Relaxed structures from a DFT study of the reaction O-SiMe3* + AlMe2(OiPr) → O-AlMe(OiPr)* + SiMe4 (inhibitor's displacement; following O-H* + SiMe3(NMe2) → O-SiMe3* + HNMe2; the grafted Si is bonded to one O of the surface) on α-cristobalite SiO2(101) with 4.9 single silanols per nm²

They can include metastable forms and reference structures, such as a clean host or a free molecule. Learned potentials proposed many of the starting structures, and made any amorphous part.

A slab (AlC8H37O65Si33), relaxed in r2SCAN+rVV10 with the first 40 atoms held:
144
Lattice="12.8567 0 0 -2.0524 12.6918 0 0 0 27.5" pbc="T T F"
H 7.08 2.814 6
H 3.353 5.987 6
H -0.375 9.16 6
H 8.755 12.333 6
H 1.73 0.184 6.474
H 10.859 3.357 6.474
H 7.132 6.53 6.474
H 3.405 9.703 6.474
O 5.86 1.102 7.332
O 2.133 4.275 7.332
O 11.262 7.448 7.332
O 7.535 10.621 7.332
Si 6.589 2.542 7.355
Si 2.862 5.715 7.355
Si -0.866 8.888 7.355
Si 8.264 12.061 7.355
Si 2.254 0.294 7.843
O 9.266 0.518 7.774
Si 11.383 3.467 7.843
O 5.539 3.691 7.774
Si 7.656 6.64 7.843
O 1.812 6.864 7.774
Si 3.929 9.813 7.843
O 10.942 10.037 7.774
O 0 2.816 7.898
O 9.129 5.989 7.898
O 5.402 9.162 7.898
O 1.675 12.335 7.898
Si 5.232 0.017 8.345
O 2.383 1.84 8.29
Si 1.505 3.19 8.345
O 11.512 5.013 8.29
Si 10.634 6.363 8.345
O 7.785 8.186 8.29
Si 6.907 9.536 8.345
O 4.058 11.358 8.29
O 7.806 2.577 8.414
O 4.078 5.75 8.414
O 0.351 8.923 8.414
O 9.48 12.096 8.414
Si 10.774 11.234 8.842
Si 9.113 1.719 8.857
O 10.409 2.681 8.862
Si 5.379 4.894 8.857
O 6.68 5.849 8.863
Si 1.649 8.064 8.856
O 2.951 9.021 8.863
O -0.779 12.192 8.867
O 5.269 0.64 9.833
O 1.469 3.825 9.831
O 10.657 7.061 9.789
O 6.916 10.185 9.822
O 10.524 10.622 10.313
O 9.003 1.139 10.365
O 5.202 4.34 10.369
O 1.464 7.489 10.356
O 9.201 5.406 11.183
Si 9.969 6.831 11.219
Si 4.589 0.436 11.28
Si 0.842 3.668 11.307
O 5.424 8.573 11.256
Si 6.236 9.976 11.265
O 1.682 11.754 11.268
O 0.065 2.239 11.395
O 8.921 8.02 11.533
O 3.61 1.694 11.562
O 5.246 11.208 11.593
O -0.158 4.875 11.662
Si 11.03 10.822 11.831
Si 9.405 1.423 11.914
Si 5.68 4.581 11.903
Si 1.912 7.74 11.895
O -0.356 10.198 12.012
O 9.529 3.003 12.196
O 7.16 4.005 12.166
O 3.379 7.129 12.176
O 2.044 9.316 12.224
O -1.692 12.404 12.152
O 10.865 0.822 12.313
O 5.759 6.15 12.267
O 11.132 6.903 12.326
Si 1.159 10.661 12.344
O 5.722 0.43 12.432
Si 12.439 1.089 12.412
O 2.059 3.687 12.371
Si 8.715 4.387 12.352
Si 4.923 7.525 12.394
O 7.396 9.985 12.395
Si 3.363 2.804 12.711
Si 8.706 9.097 12.724
O 8.303 0.683 12.823
Si -0.446 6.02 12.796
O 9.988 10.087 12.824
Si 5.035 12.308 12.772
O 4.644 3.775 12.861
O 0.85 7.001 12.864
O 8.995 5.1 13.788
O 1.291 11.314 13.806
O 0.07 1.555 13.95
O 5.154 8.213 13.856
H 1.049 1.681 14.006
O 2.932 2.036 14.097
H 9.924 5.116 14.086
O 8.372 8.332 14.12
O 11.939 5.408 14.194
H 8.714 7.436 14.233
H 6.064 8.198 14.185
H 4.893 10.623 14.229
O 4.899 11.586 14.213
H 3.461 1.275 14.364
H 9.946 2.855 14.725
H -0.395 4.743 14.787
H 2.519 4.758 14.863
H 1.601 8.409 15.033
H -1.048 9.681 15.104
H 9.923 1.179 15.251
H 3.1 9.281 15.352
Si 1.125 10.805 15.389
H -1.277 11.412 15.368
C 10.321 2.171 15.488
H 1.521 6.071 15.498
O 0.211 3.719 15.639
C 2.047 9.209 15.629
Al 12.256 2.148 15.699
C -0.693 10.542 15.677
C 2.108 5.193 15.774
H 2.906 12.331 16.117
H 3.376 0.417 16.335
H 9.848 2.473 16.429
H 2.937 5.524 16.402
C 1.868 12.165 16.417
C 1.241 4.19 16.514
H 1.999 8.898 16.677
H -0.917 10.357 16.73
H 1.86 3.33 16.804
H 1.266 0.748 16.889
C 0.209 0.979 17.044
H 12.541 0.023 17.128
H -0.017 5.643 17.478
H 1.867 11.9 17.477
C 0.618 4.799 17.758
H 0.143 1.453 18.03
H 0.003 4.067 18.285
H 1.387 5.157 18.445

A slab (AlC8H37O65Si33), relaxed in r2SCAN+rVV10 with the first 40 atoms held:
144
Lattice="12.8567 0 0 -2.0524 12.6918 0 0 0 27.5" pbc="T T F"
H 7.08 2.814 6
H 3.353 5.987 6
H -0.375 9.16 6
H 8.755 12.333 6
H 1.73 0.184 6.474
H 10.859 3.357 6.474
H 7.132 6.53 6.474
H 3.405 9.703 6.474
O 5.86 1.102 7.332
O 2.133 4.275 7.332
O 11.262 7.448 7.332
O 7.535 10.621 7.332
Si 6.589 2.542 7.355
Si 2.862 5.715 7.355
Si -0.866 8.888 7.355
Si 8.264 12.061 7.355
Si 2.254 0.294 7.843
O 9.266 0.518 7.774
Si 11.383 3.467 7.843
O 5.539 3.691 7.774
Si 7.656 6.64 7.843
O 1.812 6.864 7.774
Si 3.929 9.813 7.843
O 10.942 10.037 7.774
O 0 2.816 7.898
O 9.129 5.989 7.898
O 5.402 9.162 7.898
O 1.675 12.335 7.898
Si 5.232 0.017 8.345
O 2.383 1.84 8.29
Si 1.505 3.19 8.345
O 11.512 5.013 8.29
Si 10.634 6.363 8.345
O 7.785 8.186 8.29
Si 6.907 9.536 8.345
O 4.058 11.358 8.29
O 7.806 2.577 8.414
O 4.078 5.75 8.414
O 0.351 8.923 8.414
O 9.48 12.096 8.414
Si 1.653 8.066 8.847
Si 10.775 11.234 8.84
Si 9.114 1.719 8.859
O 10.409 2.682 8.864
Si 5.373 4.892 8.855
O 6.681 5.841 8.865
O 2.952 9.025 8.862
O -0.78 12.193 8.867
O 5.23 0.663 9.831
O 1.473 3.842 9.813
O 10.684 7.006 9.822
O 6.94 10.187 9.819
O 1.49 7.473 10.337
O 10.533 10.605 10.306
O 9.023 1.14 10.371
O 5.138 4.338 10.356
O 9.209 5.391 11.25
Si 4.61 0.442 11.311
Si 0.892 3.692 11.3
Si 10.023 6.79 11.273
O 5.521 8.529 11.257
Si 6.294 9.952 11.273
O 1.722 11.75 11.283
O 0.143 2.252 11.437
O -0.133 4.879 11.649
O 9.001 8.003 11.576
O 5.281 11.16 11.613
O 3.612 1.658 11.698
Si 11.086 10.801 11.807
Si 9.444 1.396 11.919
Si 5.683 4.54 11.87
Si 1.988 7.737 11.855
O 7.154 3.897 11.991
O -0.304 10.164 11.959
O 3.448 7.103 12.12
O -1.629 12.39 12.101
O 9.538 2.972 12.246
O 2.128 9.311 12.174
O 10.926 0.83 12.304
O 2.144 3.792 12.305
Si 8.666 4.327 12.341
O 5.829 6.102 12.257
Si 1.207 10.629 12.33
O 5.801 0.426 12.399
Si 12.505 1.065 12.399
O 11.165 6.827 12.415
Si 4.992 7.479 12.378
O 7.467 9.981 12.388
Si 8.774 9.101 12.743
O 8.379 0.62 12.84
Si 3.369 2.84 12.774
Si -0.345 6.013 12.804
O 0.92 7.026 12.83
O 10.056 10.092 12.832
Si 5.079 12.277 12.776
O 4.689 3.768 12.89
O 8.789 5.022 13.807
O 1.308 11.227 13.807
O 5.184 8.154 13.851
O 0.179 1.444 13.958
H 1.172 1.417 13.968
O 2.871 2.18 14.18
H 6.09 8.174 14.189
O 8.436 8.363 14.153
H 4.809 10.617 14.238
O 4.937 11.571 14.224
O -0.58 5.379 14.258
H 8.806 7.483 14.289
H 10.646 3.203 14.384
H 9.319 4.551 14.465
H 0.071 4.745 14.646
H 2.293 2.795 14.714
H 1.514 8.356 15.094
H -1.085 9.7 15.101
C 10.737 2.846 15.411
H 3.362 4.708 15.435
H 2.089 5.939 15.394
H 3.04 9.187 15.402
Si 1.114 10.778 15.398
H -1.281 11.434 15.361
O 0.966 3.528 15.475
H 9.989 2.064 15.567
Al -0.28 2.241 15.67
C 1.983 9.153 15.677
C -0.714 10.555 15.674
C 2.593 5.206 16.028
H 3.505 0.421 16.099
H 10.507 3.676 16.087
H 2.939 12.182 16.245
C 1.858 12.147 16.404
C 1.59 4.211 16.584
H 1.926 8.865 16.731
H -0.946 10.376 16.727
H 3.091 5.743 16.837
H -0.011 5.631 16.867
H 1.244 0.638 17.031
H 12.424 0.111 17.108
C 0.212 0.995 17.089
H 2.118 3.456 17.184
C 0.54 4.888 17.449
H 1.672 12.013 17.472
H -0.172 4.161 17.848
H 0.104 1.475 18.068
H 1.011 5.39 18.296

A slab (AlC8H37O65Si33), relaxed in r2SCAN+rVV10 with the first 40 atoms held:
144
Lattice="12.8567 0 0 -2.0524 12.6918 0 0 0 27.5" pbc="T T F"
H 7.08 2.814 6
H 3.353 5.987 6
H -0.375 9.16 6
H 8.755 12.333 6
H 1.73 0.184 6.474
H 10.859 3.357 6.474
H 7.132 6.53 6.474
H 3.405 9.703 6.474
O 5.86 1.102 7.332
O 2.133 4.275 7.332
O 11.262 7.448 7.332
O 7.535 10.621 7.332
Si 6.589 2.542 7.355
Si 2.862 5.715 7.355
Si -0.866 8.888 7.355
Si 8.264 12.061 7.355
Si 2.254 0.294 7.843
O 9.266 0.518 7.774
Si 11.383 3.467 7.843
O 5.539 3.691 7.774
Si 7.656 6.64 7.843
O 1.812 6.864 7.774
Si 3.929 9.813 7.843
O 10.942 10.037 7.774
O 0 2.816 7.898
O 9.129 5.989 7.898
O 5.402 9.162 7.898
O 1.675 12.335 7.898
Si 5.232 0.017 8.345
O 2.383 1.84 8.29
Si 1.505 3.19 8.345
O 11.512 5.013 8.29
Si 10.634 6.363 8.345
O 7.785 8.186 8.29
Si 6.907 9.536 8.345
O 4.058 11.358 8.29
O 7.806 2.577 8.414
O 4.078 5.75 8.414
O 0.351 8.923 8.414
O 9.48 12.096 8.414
Si 1.653 8.066 8.847
Si 10.775 11.233 8.841
Si 9.113 1.719 8.858
O 10.409 2.682 8.863
Si 5.373 4.892 8.855
O 6.681 5.841 8.865
O 2.952 9.025 8.862
O -0.78 12.193 8.867
O 5.23 0.662 9.832
O 1.476 3.841 9.814
O 10.688 7.003 9.824
O 6.939 10.187 9.819
O 1.49 7.473 10.337
O 10.535 10.605 10.307
O 9.021 1.142 10.372
O 5.133 4.338 10.355
O 9.203 5.393 11.248
Si 4.608 0.442 11.31
Si 0.889 3.688 11.299
Si 10.021 6.788 11.272
O 5.514 8.53 11.255
Si 6.29 9.953 11.273
O 1.716 11.752 11.282
O 0.136 2.249 11.425
O -0.135 4.877 11.647
O 9.003 8.005 11.569
O 5.28 11.162 11.612
O 3.612 1.661 11.692
Si 11.081 10.801 11.812
Si 9.439 1.4 11.92
Si 5.678 4.54 11.868
Si 1.985 7.74 11.854
O 7.147 3.895 11.989
O -0.308 10.167 11.97
O 3.444 7.105 12.125
O -1.637 12.39 12.105
O 9.532 2.975 12.249
O 2.125 9.313 12.173
O 10.92 0.833 12.305
O 2.133 3.781 12.314
Si 8.658 4.33 12.339
O 5.825 6.103 12.255
Si 1.205 10.633 12.333
O 5.796 0.424 12.401
Si 12.499 1.068 12.396
O 11.16 6.82 12.418
Si 4.989 7.48 12.378
O 7.462 9.978 12.388
Si 8.769 9.096 12.741
O 8.374 0.625 12.84
Si 3.366 2.837 12.775
Si -0.346 6.011 12.802
O 0.914 7.03 12.827
O 10.049 10.089 12.834
Si 5.077 12.278 12.777
O 4.682 3.771 12.889
O 8.778 5.032 13.803
O 5.187 8.156 13.85
O 1.318 11.231 13.809
O 0.172 1.46 13.95
H 1.165 1.437 13.962
O 8.426 8.346 14.144
O 2.882 2.162 14.177
H 6.093 8.173 14.187
H 4.821 10.618 14.24
O 4.942 11.573 14.226
O -0.566 5.374 14.258
H 8.779 7.457 14.268
H 10.683 3.301 14.38
H 9.27 4.541 14.476
H 0.062 4.707 14.615
H 2.319 2.765 14.74
H 2.081 5.811 14.981
H 1.618 8.386 15.128
H -1.041 9.628 15.097
H -1.299 11.361 15.298
C 10.739 2.911 15.398
Si 1.113 10.794 15.401
H 9.966 2.147 15.52
O 0.977 3.482 15.503
H 3.395 4.716 15.451
H 3.099 9.283 15.473
Al -0.305 2.231 15.671
C 2.037 9.207 15.717
C -0.71 10.511 15.65
C 2.535 5.283 15.821
H 3.369 0.449 16.108
H 10.522 3.732 16.09
H 2.858 12.301 16.238
C 1.783 12.2 16.406
C 1.539 4.36 16.502
H 2.908 6.03 16.524
H -0.957 10.359 16.703
H 1.959 8.926 16.771
H 0.72 4.964 16.915
H 10.195 12.679 16.858
C 0.016 0.868 17.03
H 1.05 0.522 17.101
H 2.981 2.923 17.21
H 1.615 12.054 17.476
C 2.191 3.561 17.616
H 12.596 1.246 18.021
H 1.471 2.926 18.131
H 2.641 4.234 18.349

A slab (AlC8H37O65Si33), relaxed in r2SCAN+rVV10 with the first 40 atoms held:
144
Lattice="12.8567 0 0 -2.0524 12.6918 0 0 0 27.5" pbc="T T F"
H 7.08 2.814 6
H 3.353 5.987 6
H -0.375 9.16 6
H 8.755 12.333 6
H 1.73 0.184 6.474
H 10.859 3.357 6.474
H 7.132 6.53 6.474
H 3.405 9.703 6.474
O 5.86 1.102 7.332
O 2.133 4.275 7.332
O 11.262 7.448 7.332
O 7.535 10.621 7.332
Si 6.589 2.542 7.355
Si 2.862 5.715 7.355
Si -0.866 8.888 7.355
Si 8.264 12.061 7.355
Si 2.254 0.294 7.843
O 9.266 0.518 7.774
Si 11.383 3.467 7.843
O 5.539 3.691 7.774
Si 7.656 6.64 7.843
O 1.812 6.864 7.774
Si 3.929 9.813 7.843
O 10.942 10.037 7.774
O 0 2.816 7.898
O 9.129 5.989 7.898
O 5.402 9.162 7.898
O 1.675 12.335 7.898
Si 5.232 0.017 8.345
O 2.383 1.84 8.29
Si 1.505 3.19 8.345
O 11.512 5.013 8.29
Si 10.634 6.363 8.345
O 7.785 8.186 8.29
Si 6.907 9.536 8.345
O 4.058 11.358 8.29
O 7.806 2.577 8.414
O 4.078 5.75 8.414
O 0.351 8.923 8.414
O 9.48 12.096 8.414
Si 10.775 11.235 8.843
Si 9.113 1.718 8.858
O 10.408 2.682 8.862
Si 5.373 4.893 8.852
O 6.681 5.841 8.866
Si 1.652 8.066 8.852
O 2.952 9.024 8.862
O -0.778 12.191 8.867
O 5.29 0.642 9.83
O 1.469 3.824 9.833
O 10.672 7.017 9.814
O 6.925 10.185 9.822
O 5.12 4.339 10.349
O 1.485 7.487 10.348
O 10.53 10.628 10.317
O 9.014 1.137 10.369
O 9.182 5.407 11.238
O 1.704 11.745 11.25
Si 4.611 0.425 11.272
Si 0.855 3.661 11.313
Si 10.004 6.802 11.261
O 5.493 8.53 11.259
Si 6.27 9.952 11.273
O 0.071 2.235 11.391
O 3.624 1.674 11.553
O 8.978 8.016 11.557
O 5.259 11.165 11.614
O -0.131 4.868 11.696
Si 11.056 10.824 11.83
Si 9.413 1.408 11.92
Si 5.657 4.535 11.864
Si 1.956 7.745 11.877
O 7.128 3.897 11.982
O -0.33 10.194 11.991
O 9.51 2.986 12.228
O 3.421 7.123 12.152
O 2.089 9.322 12.205
O -1.671 12.406 12.156
O 10.879 0.827 12.329
Si 8.64 4.342 12.328
O 5.787 6.094 12.264
Si 1.186 10.653 12.327
O 5.742 0.41 12.427
Si 12.456 1.088 12.417
O 2.075 3.661 12.374
O 11.154 6.846 12.384
Si 4.971 7.484 12.389
O 7.436 9.98 12.395
Si 3.373 2.771 12.71
Si 8.747 9.098 12.738
O 8.323 0.647 12.829
Si -0.381 6.016 12.84
O 0.892 7.028 12.846
O 10.025 10.092 12.837
Si 5.047 12.279 12.778
O 4.654 3.74 12.864
O 8.747 5.049 13.788
O 1.306 11.309 13.791
O 5.2 8.162 13.855
O 0.1 1.558 13.952
H 1.083 1.664 13.996
O 2.947 1.979 14.085
O 8.408 8.343 14.138
H 6.111 8.149 14.183
O 4.897 11.577 14.228
H 3.452 1.186 14.307
O -0.696 5.445 14.287
H 8.792 7.468 14.275
H 4.911 10.614 14.255
H 10.537 3.316 14.436
H 9.202 4.549 14.479
H 2.7 4.862 14.743
H -0.128 4.8 14.817
H 1.653 8.403 15.017
H -1.026 9.622 15.061
H 9.798 1.915 15.231
H -1.287 11.348 15.322
C 10.506 2.737 15.361
H 3.131 9.303 15.357
Si 1.124 10.787 15.37
C 2.076 9.21 15.62
C -0.69 10.489 15.637
Al 12.364 2.242 15.702
O 0.528 3.675 15.657
H 1.788 6.042 15.69
C 2.415 5.149 15.756
H 2.841 12.38 16.126
H 10.135 3.383 16.164
H 3.276 0.396 16.333
H 3.32 5.406 16.309
C 1.808 12.167 16.415
H 2.314 3.153 16.532
C 1.657 4.03 16.451
H 2.02 8.897 16.666
H -0.92 10.3 16.688
H 10.283 12.653 16.896
H 1.084 0.659 17.05
C 0.018 0.903 17.03
H 1.809 11.892 17.472
C 1.207 4.444 17.843
H 0.537 5.305 17.773
H 12.621 1.26 18.034
H 0.674 3.63 18.337
H 2.061 4.719 18.464

A slab (AlC4H25O65Si32), relaxed in r2SCAN+rVV10 with the first 40 atoms held:
127
Lattice="12.8567 0 0 -2.0524 12.6918 0 0 0 27.5" pbc="T T F"
H 7.08 2.814 6
H 3.353 5.987 6
H -0.375 9.16 6
H 8.755 12.333 6
H 1.73 0.184 6.474
H 10.859 3.357 6.474
H 7.132 6.53 6.474
H 3.405 9.703 6.474
O 5.86 1.102 7.332
O 2.133 4.275 7.332
O 11.262 7.448 7.332
O 7.535 10.621 7.332
Si 6.589 2.542 7.355
Si 2.862 5.715 7.355
Si -0.866 8.888 7.355
Si 8.264 12.061 7.355
Si 2.254 0.294 7.843
O 9.266 0.518 7.774
Si 11.383 3.467 7.843
O 5.539 3.691 7.774
Si 7.656 6.64 7.843
O 1.812 6.864 7.774
Si 3.929 9.813 7.843
O 10.942 10.037 7.774
O 0 2.816 7.898
O 9.129 5.989 7.898
O 5.402 9.162 7.898
O 1.675 12.335 7.898
Si 5.232 0.017 8.345
O 2.383 1.84 8.29
Si 1.505 3.19 8.345
O 11.512 5.013 8.29
Si 10.634 6.363 8.345
O 7.785 8.186 8.29
Si 6.907 9.536 8.345
O 4.058 11.358 8.29
O 7.806 2.577 8.414
O 4.078 5.75 8.414
O 0.351 8.923 8.414
O 9.48 12.096 8.414
Si 9.106 1.719 8.856
O 10.407 2.674 8.866
Si 5.378 4.895 8.854
O 6.681 5.85 8.862
Si 1.65 8.064 8.851
O 2.953 9.02 8.863
Si 10.782 11.237 8.856
O -0.777 12.196 8.862
O 5.215 0.674 9.818
O 1.518 3.829 9.824
O 10.645 7.001 9.826
O 6.942 10.19 9.818
O 1.456 7.464 10.336
O 8.922 1.149 10.365
O 5.198 4.349 10.364
O 10.604 10.653 10.352
O 5.454 8.528 11.2
Si 6.257 9.931 11.244
Si 4.519 0.465 11.258
O 0.032 2.199 11.253
Si 0.834 3.609 11.264
O 9.184 5.352 11.26
Si 9.97 6.77 11.267
O 1.68 11.747 11.259
O 3.556 1.7 11.618
O -0.178 4.833 11.573
O 8.952 7.983 11.592
O 5.226 11.138 11.568
Si 9.388 1.364 11.904
Si 5.643 4.574 11.906
Si 1.917 7.721 11.868
Si 11.071 10.878 11.891
O 3.391 7.115 12.136
O 10.853 0.771 12.189
O 7.109 3.959 12.181
O 2.046 9.292 12.179
O -0.325 10.271 12.179
O -1.686 12.451 12.232
O 5.735 0.474 12.343
O 9.462 2.925 12.291
O 5.775 6.144 12.286
Si 12.413 1.142 12.394
O 1.974 3.639 12.405
Si 8.66 4.322 12.405
O 11.125 6.8 12.399
Si 4.93 7.513 12.36
O 7.395 9.961 12.391
Si 1.229 10.675 12.412
Si -0.399 5.943 12.734
Si 8.729 9.105 12.741
Si 4.984 12.296 12.654
O 8.326 0.546 12.84
Si 3.308 2.802 12.797
O 4.571 3.822 12.842
O 0.865 6.947 12.825
O 9.991 10.108 12.827
O 5.156 8.274 13.796
O 1.589 11.277 13.835
O -0.178 1.797 13.859
O 8.91 5.002 13.865
O -0.743 5.211 14.149
O 4.559 11.492 14.077
H 0.736 1.756 14.18
O 2.985 2.128 14.217
H 9.824 4.968 14.184
H 6.044 8.183 14.169
O 8.372 8.386 14.159
H 4.923 10.594 14.172
H -0.306 4.375 14.339
H 8.76 7.522 14.332
H 6.714 2.304 14.586
H 3.678 1.56 14.673
Al 2.811 11.623 15.007
O 4.809 0.637 15.336
H 5.459 3.259 15.382
C 6.265 2.542 15.552
H 3.352 9.35 16.053
C 5.725 1.291 16.222
H 7.024 3.018 16.175
H 6.567 0.61 16.419
C 3.101 10.344 16.437
H 2.201 10.223 17.045
H 3.905 10.638 17.118
H 4.174 2.253 17.358
C 5.027 1.594 17.535
H 4.663 0.675 17.998
H 5.706 2.089 18.233

A slab (AlC4H25O65Si32), relaxed in r2SCAN+rVV10 with the first 40 atoms held:
127
Lattice="12.8567 0 0 -2.0524 12.6918 0 0 0 27.5" pbc="T T F"
H 7.08 2.814 6
H 3.353 5.987 6
H -0.375 9.16 6
H 8.755 12.333 6
H 1.73 0.184 6.474
H 10.859 3.357 6.474
H 7.132 6.53 6.474
H 3.405 9.703 6.474
O 5.86 1.102 7.332
O 2.133 4.275 7.332
O 11.262 7.448 7.332
O 7.535 10.621 7.332
Si 6.589 2.542 7.355
Si 2.862 5.715 7.355
Si -0.866 8.888 7.355
Si 8.264 12.061 7.355
Si 2.254 0.294 7.843
O 9.266 0.518 7.774
Si 11.383 3.467 7.843
O 5.539 3.691 7.774
Si 7.656 6.64 7.843
O 1.812 6.864 7.774
Si 3.929 9.813 7.843
O 10.942 10.037 7.774
O 0 2.816 7.898
O 9.129 5.989 7.898
O 5.402 9.162 7.898
O 1.675 12.335 7.898
Si 5.232 0.017 8.345
O 2.383 1.84 8.29
Si 1.505 3.19 8.345
O 11.512 5.013 8.29
Si 10.634 6.363 8.345
O 7.785 8.186 8.29
Si 6.907 9.536 8.345
O 4.058 11.358 8.29
O 7.806 2.577 8.414
O 4.078 5.75 8.414
O 0.351 8.923 8.414
O 9.48 12.096 8.414
Si 9.106 1.719 8.855
O 10.407 2.675 8.866
Si 5.378 4.894 8.855
O 6.681 5.849 8.863
Si 1.65 8.064 8.851
O 2.953 9.019 8.863
Si 10.782 11.237 8.856
O -0.777 12.197 8.862
O 5.223 0.674 9.817
O 1.518 3.833 9.822
O 10.643 6.999 9.827
O 6.936 10.19 9.818
O 1.455 7.469 10.339
O 8.924 1.147 10.362
O 5.194 4.348 10.365
O 10.606 10.653 10.352
O 5.46 8.519 11.202
Si 6.254 9.926 11.246
O 1.687 11.741 11.248
Si 4.523 0.46 11.255
O 0.037 2.2 11.251
Si 0.836 3.612 11.262
O 9.183 5.35 11.263
Si 9.969 6.768 11.269
O 3.555 1.695 11.607
O -0.178 4.833 11.574
O 8.952 7.982 11.593
O 5.216 11.127 11.577
Si 9.39 1.36 11.901
Si 5.639 4.567 11.908
Si 1.916 7.723 11.871
Si 11.074 10.879 11.891
O 3.389 7.114 12.137
O 10.858 0.773 12.187
O 7.107 3.956 12.179
O 2.047 9.292 12.189
O -0.321 10.275 12.179
O -1.683 12.452 12.231
O 5.734 0.474 12.346
O 9.46 2.921 12.291
O 5.767 6.134 12.295
Si 12.417 1.143 12.392
O 1.981 3.644 12.398
Si 8.658 4.317 12.405
O 11.124 6.799 12.401
Si 4.929 7.509 12.364
O 7.396 9.962 12.39
Si 1.234 10.68 12.411
Si -0.4 5.942 12.736
Si 8.73 9.107 12.74
Si 4.982 12.293 12.657
O 8.332 0.532 12.832
Si 3.305 2.791 12.789
O 4.577 3.801 12.848
O 0.863 6.948 12.827
O 9.993 10.108 12.826
O 5.154 8.271 13.797
O 1.595 11.3 13.825
O -0.171 1.801 13.856
O 8.907 4.994 13.868
O -0.743 5.208 14.15
O 4.559 11.5 14.088
H 0.747 1.762 14.17
O 2.964 2.102 14.197
H 9.82 4.961 14.186
H 6.042 8.182 14.171
O 8.374 8.39 14.16
H 4.913 10.598 14.179
H -0.311 4.367 14.333
H 8.767 7.529 14.336
H 3.628 1.484 14.634
H 6.205 2.633 14.555
Al 2.808 11.616 15.021
H 7.349 1.449 15.215
O 4.736 0.617 15.38
C 6.577 2.178 15.474
H 3.082 9.239 15.889
H 7.043 2.96 16.077
C 5.447 1.509 16.24
C 3.06 10.229 16.356
H 4.725 2.279 16.543
H 3.978 10.332 16.94
H 2.233 10.216 17.071
H 6.71 0.056 17.218
C 5.951 0.797 17.482
H 5.137 0.289 18.001
H 6.407 1.512 18.169

A slab (AlC4H25O65Si32), relaxed in r2SCAN+rVV10 with the first 40 atoms held:
127
Lattice="12.8567 0 0 -2.0524 12.6918 0 0 0 27.5" pbc="T T F"
H 7.08 2.814 6
H 3.353 5.987 6
H -0.375 9.16 6
H 8.755 12.333 6
H 1.73 0.184 6.474
H 10.859 3.357 6.474
H 7.132 6.53 6.474
H 3.405 9.703 6.474
O 5.86 1.102 7.332
O 2.133 4.275 7.332
O 11.262 7.448 7.332
O 7.535 10.621 7.332
Si 6.589 2.542 7.355
Si 2.862 5.715 7.355
Si -0.866 8.888 7.355
Si 8.264 12.061 7.355
Si 2.254 0.294 7.843
O 9.266 0.518 7.774
Si 11.383 3.467 7.843
O 5.539 3.691 7.774
Si 7.656 6.64 7.843
O 1.812 6.864 7.774
Si 3.929 9.813 7.843
O 10.942 10.037 7.774
O 0 2.816 7.898
O 9.129 5.989 7.898
O 5.402 9.162 7.898
O 1.675 12.335 7.898
Si 5.232 0.017 8.345
O 2.383 1.84 8.29
Si 1.505 3.19 8.345
O 11.512 5.013 8.29
Si 10.634 6.363 8.345
O 7.785 8.186 8.29
Si 6.907 9.536 8.345
O 4.058 11.358 8.29
O 7.806 2.577 8.414
O 4.078 5.75 8.414
O 0.351 8.923 8.414
O 9.48 12.096 8.414
Si 9.106 1.719 8.855
O 10.407 2.675 8.865
Si 5.378 4.894 8.855
O 6.68 5.85 8.862
Si 1.65 8.063 8.851
O 2.952 9.02 8.863
Si 10.782 11.237 8.855
O -0.777 12.197 8.862
O 5.217 0.676 9.817
O 1.516 3.834 9.822
O 10.642 7.001 9.826
O 6.936 10.191 9.818
O 1.46 7.462 10.336
O 8.927 1.146 10.362
O 5.2 4.343 10.363
O 10.607 10.651 10.351
O 5.45 8.535 11.21
Si 6.253 9.937 11.247
Si 4.518 0.471 11.256
O 0.029 2.21 11.255
Si 0.831 3.62 11.262
O 9.173 5.364 11.265
Si 9.966 6.778 11.268
O 1.678 11.755 11.258
O 3.555 1.709 11.612
O -0.179 4.845 11.57
O 8.953 7.996 11.589
O 5.223 11.145 11.575
Si 9.392 1.37 11.901
Si 5.643 4.572 11.905
Si 1.919 7.725 11.867
Si 11.074 10.883 11.889
O 3.39 7.117 12.144
O 10.857 0.777 12.195
O 7.108 3.956 12.186
O 2.048 9.297 12.17
O -0.323 10.277 12.182
O -1.682 12.458 12.22
O 5.731 0.482 12.345
O 9.467 2.933 12.278
O 5.776 6.143 12.276
Si 12.417 1.147 12.394
O 1.974 3.652 12.4
Si 8.658 4.324 12.406
O 11.121 6.808 12.4
Si 4.931 7.512 12.366
O 7.393 9.971 12.392
Si 1.232 10.679 12.409
Si -0.402 5.952 12.733
Si 8.729 9.117 12.74
Si 4.984 12.309 12.655
O 8.327 0.557 12.836
Si 3.304 2.808 12.792
O 4.57 3.824 12.845
O 0.862 6.957 12.825
O 9.991 10.119 12.827
O 5.164 8.256 13.806
O 1.597 11.278 13.833
O -0.165 1.795 13.86
O 8.912 4.992 13.871
O -0.746 5.221 14.148
O 4.563 11.522 14.089
H 0.753 1.763 14.171
O 2.969 2.13 14.207
H 9.826 4.96 14.186
H 6.057 8.171 14.17
O 8.371 8.399 14.158
H 4.949 10.638 14.21
H 8.783 7.55 14.348
H -0.29 4.397 14.351
H 3.656 1.55 14.663
H 6.956 2.048 14.761
Al 2.809 11.634 15.011
H 5.658 3.175 15.173
O 4.769 0.644 15.348
C 6.357 2.443 15.584
H 3.362 9.359 16.033
C 5.598 1.334 16.292
H 7.026 2.957 16.276
C 3.114 10.348 16.432
H 6.324 0.62 16.708
H 3.992 2.563 17.023
H 2.22 10.216 17.047
H 3.924 10.632 17.109
C 4.731 1.862 17.42
H 4.201 1.045 17.911
H 5.335 2.382 18.164
